Relaxed structures from a DFT study of InP (F-43m); under a constant hydrostatic pressure of 4 GPa, in shear on (111) along [11-2]

They can include metastable forms, forms that only their symmetry keeps from distorting, and reference structures, such as a clean host or a free molecule. Many lattices were held, and may come from another functional.

The crystal (InP), relaxed in r2SCAN with the lattice free, under a hydrostatic pressure of 4 GPa:
{"group": "F-43m", "cell": {"a": 5.804}, "sites": [["In", "4a", 0, 0, 0], ["P", "4d", 0.25, 0.25, 0.75]]}

The crystal (InP), relaxed in r2SCAN with its shear strain held at 1.4% and its other strains free, under a hydrostatic pressure of 4 GPa:
{"group": "Cm", "cell": {"a": 7.076, "b": 4.113, "c": 4.128, "beta": 125.55}, "sites": [["In", "2a", 0.4997, 0.5, 0.9994], ["P", "2a", 0.2503, 0.5, 0.2506]]}

The crystal (InP), relaxed in r2SCAN with its shear strain held at 3.5% and its other strains free, under a hydrostatic pressure of 4 GPa:
{"group": "Cm", "cell": {"a": 7.031, "b": 4.127, "c": 4.165, "beta": 126.04}, "sites": [["In", "2a", 0.4991, 0.5, 0.9985], ["P", "2a", 0.2509, 0.5, 0.2515]]}

The crystal (InP), relaxed in r2SCAN with its shear strain held at 7% and its other strains free, under a hydrostatic pressure of 4 GPa:
{"group": "Cm", "cell": {"a": 6.958, "b": 4.153, "c": 4.225, "beta": 126.9}, "sites": [["In", "2a", 0.4982, 0.5, 0.9972], ["P", "2a", 0.2518, 0.5, 0.2528]]}

The crystal (InP), relaxed in r2SCAN with its shear strain held at 10.5% and its other strains free, under a hydrostatic pressure of 4 GPa:
{"group": "Cm", "cell": {"a": 6.891, "b": 4.179, "c": 4.285, "beta": 127.86}, "sites": [["In", "2a", 0.4973, 0.5, 0.9961], ["P", "2a", 0.2527, 0.5, 0.2539]]}

The crystal (InP), relaxed in r2SCAN with its shear strain held at 14% and its other strains free, under a hydrostatic pressure of 4 GPa:
{"group": "Cm", "cell": {"a": 6.83, "b": 4.206, "c": 4.344, "beta": 128.89}, "sites": [["In", "2a", 0.4964, 0.5, 0.9952], ["P", "2a", 0.2536, 0.5, 0.2548]]}

The crystal (InP), relaxed in r2SCAN with its shear strain held at 17.5% and its other strains free, under a hydrostatic pressure of 4 GPa:
{"group": "Cm", "cell": {"a": 6.774, "b": 4.234, "c": 4.402, "beta": 129.99}, "sites": [["In", "2a", 0.4955, 0.5, 0.9944], ["P", "2a", 0.2545, 0.5, 0.2556]]}

The crystal (InP), relaxed in r2SCAN with its shear strain held at 21% and its other strains free, under a hydrostatic pressure of 4 GPa:
{"group": "Cm", "cell": {"a": 6.722, "b": 4.261, "c": 4.46, "beta": 131.1}, "sites": [["In", "2a", 0.4944, 0.5, 0.9935], ["P", "2a", 0.2556, 0.5, 0.2565]]}

The crystal (InP), relaxed in r2SCAN with its shear strain held at 24.5% and its other strains free, under a hydrostatic pressure of 4 GPa:
{"group": "Cm", "cell": {"a": 6.675, "b": 4.288, "c": 4.518, "beta": 132.25}, "sites": [["In", "2a", 0.4932, 0.5, 0.9926], ["P", "2a", 0.2568, 0.5, 0.2574]]}

The crystal (InP), relaxed in r2SCAN with its shear strain held at 28% and its other strains free, under a hydrostatic pressure of 4 GPa:
{"group": "Cm", "cell": {"a": 6.632, "b": 4.311, "c": 4.576, "beta": 133.4}, "sites": [["In", "2a", 0.4918, 0.5, 0.9914], ["P", "2a", 0.2582, 0.5, 0.2586]]}

The crystal (InP), relaxed in r2SCAN with its shear strain held at 38.5% and its other strains free, under a hydrostatic pressure of 4 GPa:
{"group": "Cm", "cell": {"a": 6.517, "b": 4.34, "c": 4.474, "beta": 133.06}, "sites": [["In", "2a", 0.0005, 0, 0.0171], ["P", "2a", 0.4995, 0, 0.7329]]}

The crystal (InP), relaxed in r2SCAN with its shear strain held at 42% and its other strains free, under a hydrostatic pressure of 4 GPa:
{"group": "Cm", "cell": {"a": 6.485, "b": 4.333, "c": 4.368, "beta": 131.88}, "sites": [["In", "2a", 0.0007, 0, 0.0221], ["P", "2a", 0.4993, 0, 0.7279]]}

The crystal (InP), relaxed in r2SCAN with its shear strain held at 31.5% and its other strains free, under a hydrostatic pressure of 4 GPa:
{"group": "Cm", "cell": {"a": 6.599, "b": 4.327, "c": 4.636, "beta": 134.58}, "sites": [["In", "2a", 0.4896, 0.5, 0.9895], ["P", "2a", 0.2604, 0.5, 0.2605]]}

The crystal (InP), relaxed in r2SCAN with its shear strain held at 35% and its other strains free, under a hydrostatic pressure of 4 GPa:
{"group": "Cm", "cell": {"a": 6.561, "b": 4.335, "c": 4.587, "beta": 134.26}, "sites": [["In", "2a", 0.0001, 0, 0.0135], ["P", "2a", 0.4999, 0, 0.7365]]}

The crystal (InP), relaxed in PBEsol with the lattice free, under a hydrostatic pressure of 4 GPa:
{"group": "F-43m", "cell": {"a": 5.776}, "sites": [["In", "4a", 0, 0, 0], ["P", "4c", 0.25, 0.25, 0.25]]}

The crystal (InP), relaxed in PBEsol with its shear strain held at 1.4% and its other strains free, under a hydrostatic pressure of 4 GPa:
{"group": "Cm", "cell": {"a": 7.042, "b": 4.093, "c": 4.108, "beta": 125.55}, "sites": [["In", "2a", 0.4997, 0.5, 0.9994], ["P", "2a", 0.2503, 0.5, 0.2506]]}

The crystal (InP), relaxed in PBEsol with its shear strain held at 3.5% and its other strains free, under a hydrostatic pressure of 4 GPa:
{"group": "Cm", "cell": {"a": 6.996, "b": 4.107, "c": 4.144, "beta": 126.03}, "sites": [["In", "2a", 0.4991, 0.5, 0.9984], ["P", "2a", 0.2509, 0.5, 0.2516]]}

The crystal (InP), relaxed in PBEsol with its shear strain held at 7% and its other strains free, under a hydrostatic pressure of 4 GPa:
{"group": "Cm", "cell": {"a": 6.924, "b": 4.132, "c": 4.204, "beta": 126.9}, "sites": [["In", "2a", 0.4982, 0.5, 0.9971], ["P", "2a", 0.2518, 0.5, 0.2529]]}

The crystal (InP), relaxed in PBEsol with its shear strain held at 10.5% and its other strains free, under a hydrostatic pressure of 4 GPa:
{"group": "Cm", "cell": {"a": 6.856, "b": 4.159, "c": 4.263, "beta": 127.85}, "sites": [["In", "2a", 0.4973, 0.5, 0.996], ["P", "2a", 0.2527, 0.5, 0.254]]}

The crystal (InP), relaxed in PBEsol with its shear strain held at 14% and its other strains free, under a hydrostatic pressure of 4 GPa:
{"group": "Cm", "cell": {"a": 6.796, "b": 4.186, "c": 4.321, "beta": 128.91}, "sites": [["In", "2a", 0.4963, 0.5, 0.9952], ["P", "2a", 0.2537, 0.5, 0.2548]]}

The crystal (InP), relaxed in PBEsol with its shear strain held at 17.5% and its other strains free, under a hydrostatic pressure of 4 GPa:
{"group": "Cm", "cell": {"a": 6.738, "b": 4.214, "c": 4.379, "beta": 129.98}, "sites": [["In", "2a", 0.4953, 0.5, 0.9942], ["P", "2a", 0.2547, 0.5, 0.2558]]}

The crystal (InP), relaxed in PBEsol with its shear strain held at 21% and its other strains free, under a hydrostatic pressure of 4 GPa:
{"group": "Cm", "cell": {"a": 6.685, "b": 4.241, "c": 4.436, "beta": 131.1}, "sites": [["In", "2a", 0.4942, 0.5, 0.9933], ["P", "2a", 0.2558, 0.5, 0.2567]]}

The crystal (InP), relaxed in PBEsol with its shear strain held at 24.5% and its other strains free, under a hydrostatic pressure of 4 GPa:
{"group": "Cm", "cell": {"a": 6.638, "b": 4.268, "c": 4.493, "beta": 132.26}, "sites": [["In", "2a", 0.493, 0.5, 0.9923], ["P", "2a", 0.257, 0.5, 0.2577]]}

The crystal (InP), relaxed in PBEsol with its shear strain held at 31.5% and its other strains free, under a hydrostatic pressure of 4 GPa:
{"group": "Cm", "cell": {"a": 6.559, "b": 4.303, "c": 4.609, "beta": 134.59}, "sites": [["In", "2a", 0.4887, 0.5, 0.9886], ["P", "2a", 0.2613, 0.5, 0.2614]]}

The crystal (InP), relaxed in PBEsol with its shear strain held at 28% and its other strains free, under a hydrostatic pressure of 4 GPa:
{"group": "Cm", "cell": {"a": 6.595, "b": 4.287, "c": 4.55, "beta": 133.42}, "sites": [["In", "2a", 0.4911, 0.5, 0.9907], ["P", "2a", 0.2589, 0.5, 0.2593]]}

The crystal (InP), relaxed in RPBE with the lattice free, under a hydrostatic pressure of 4 GPa:
{"group": "F-43m", "cell": {"a": 5.891}, "sites": [["In", "4a", 0, 0, 0], ["P", "4d", 0.25, 0.25, 0.75]]}

The crystal (InP), relaxed in RPBE with its shear strain held at 1.4% and its other strains free, under a hydrostatic pressure of 4 GPa:
{"group": "Cm", "cell": {"a": 7.182, "b": 4.174, "c": 4.19, "beta": 125.55}, "sites": [["In", "2a", 0.4997, 0.5, 0.9994], ["P", "2a", 0.2503, 0.5, 0.2506]]}

The crystal (InP), relaxed in RPBE with its shear strain held at 3.5% and its other strains free, under a hydrostatic pressure of 4 GPa:
{"group": "Cm", "cell": {"a": 7.136, "b": 4.188, "c": 4.227, "beta": 126.03}, "sites": [["In", "2a", 0.4991, 0.5, 0.9985], ["P", "2a", 0.2509, 0.5, 0.2515]]}

The crystal (InP), relaxed in RPBE with its shear strain held at 7% and its other strains free, under a hydrostatic pressure of 4 GPa:
{"group": "Cm", "cell": {"a": 7.062, "b": 4.213, "c": 4.289, "beta": 126.88}, "sites": [["In", "2a", 0.4983, 0.5, 0.9972], ["P", "2a", 0.2517, 0.5, 0.2528]]}

The crystal (InP), relaxed in RPBE with its shear strain held at 10.5% and its other strains free, under a hydrostatic pressure of 4 GPa:
{"group": "Cm", "cell": {"a": 6.995, "b": 4.239, "c": 4.35, "beta": 127.83}, "sites": [["In", "2a", 0.4974, 0.5, 0.9962], ["P", "2a", 0.2526, 0.5, 0.2538]]}

The crystal (InP), relaxed in RPBE with its shear strain held at 14% and its other strains free, under a hydrostatic pressure of 4 GPa:
{"group": "Cm", "cell": {"a": 6.935, "b": 4.266, "c": 4.41, "beta": 128.88}, "sites": [["In", "2a", 0.4965, 0.5, 0.9954], ["P", "2a", 0.2535, 0.5, 0.2546]]}

The crystal (InP), relaxed in RPBE with its shear strain held at 17.5% and its other strains free, under a hydrostatic pressure of 4 GPa:
{"group": "Cm", "cell": {"a": 6.878, "b": 4.293, "c": 4.47, "beta": 129.95}, "sites": [["In", "2a", 0.4956, 0.5, 0.9945], ["P", "2a", 0.2544, 0.5, 0.2555]]}

The crystal (InP), relaxed in RPBE with its shear strain held at 21% and its other strains free, under a hydrostatic pressure of 4 GPa:
{"group": "Cm", "cell": {"a": 6.827, "b": 4.319, "c": 4.53, "beta": 131.08}, "sites": [["In", "2a", 0.4945, 0.5, 0.9936], ["P", "2a", 0.2555, 0.5, 0.2564]]}

The crystal (InP), relaxed in RPBE with its shear strain held at 24.5% and its other strains free, under a hydrostatic pressure of 4 GPa:
{"group": "Cm", "cell": {"a": 6.781, "b": 4.345, "c": 4.59, "beta": 132.22}, "sites": [["In", "2a", 0.4933, 0.5, 0.9926], ["P", "2a", 0.2567, 0.5, 0.2574]]}

The crystal (InP), relaxed in RPBE with its shear strain held at 28% and its other strains free, under a hydrostatic pressure of 4 GPa:
{"group": "Cm", "cell": {"a": 6.74, "b": 4.367, "c": 4.649, "beta": 133.39}, "sites": [["In", "2a", 0.4918, 0.5, 0.9915], ["P", "2a", 0.2582, 0.5, 0.2585]]}

The crystal (InP), relaxed in RPBE with its shear strain held at 35% and its other strains free, under a hydrostatic pressure of 4 GPa:
{"group": "Cm", "cell": {"a": 6.664, "b": 4.395, "c": 4.661, "beta": 134.25}, "sites": [["In", "2a", 0.0002, 0, 0.013], ["P", "2a", 0.4998, 0, 0.737]]}

The crystal (InP), relaxed in RPBE with its shear strain held at 38.5% and its other strains free, under a hydrostatic pressure of 4 GPa:
{"group": "Cm", "cell": {"a": 6.62, "b": 4.398, "c": 4.546, "beta": 133.06}, "sites": [["In", "2a", 0.0005, 0, 0.0169], ["P", "2a", 0.4995, 0, 0.7331]]}

The crystal (InP), relaxed in RPBE with its shear strain held at 31.5% and its other strains free, under a hydrostatic pressure of 4 GPa:
{"group": "Cm", "cell": {"a": 6.706, "b": 4.383, "c": 4.711, "beta": 134.56}, "sites": [["In", "2a", 0.4897, 0.5, 0.9896], ["P", "2a", 0.2603, 0.5, 0.2604]]}
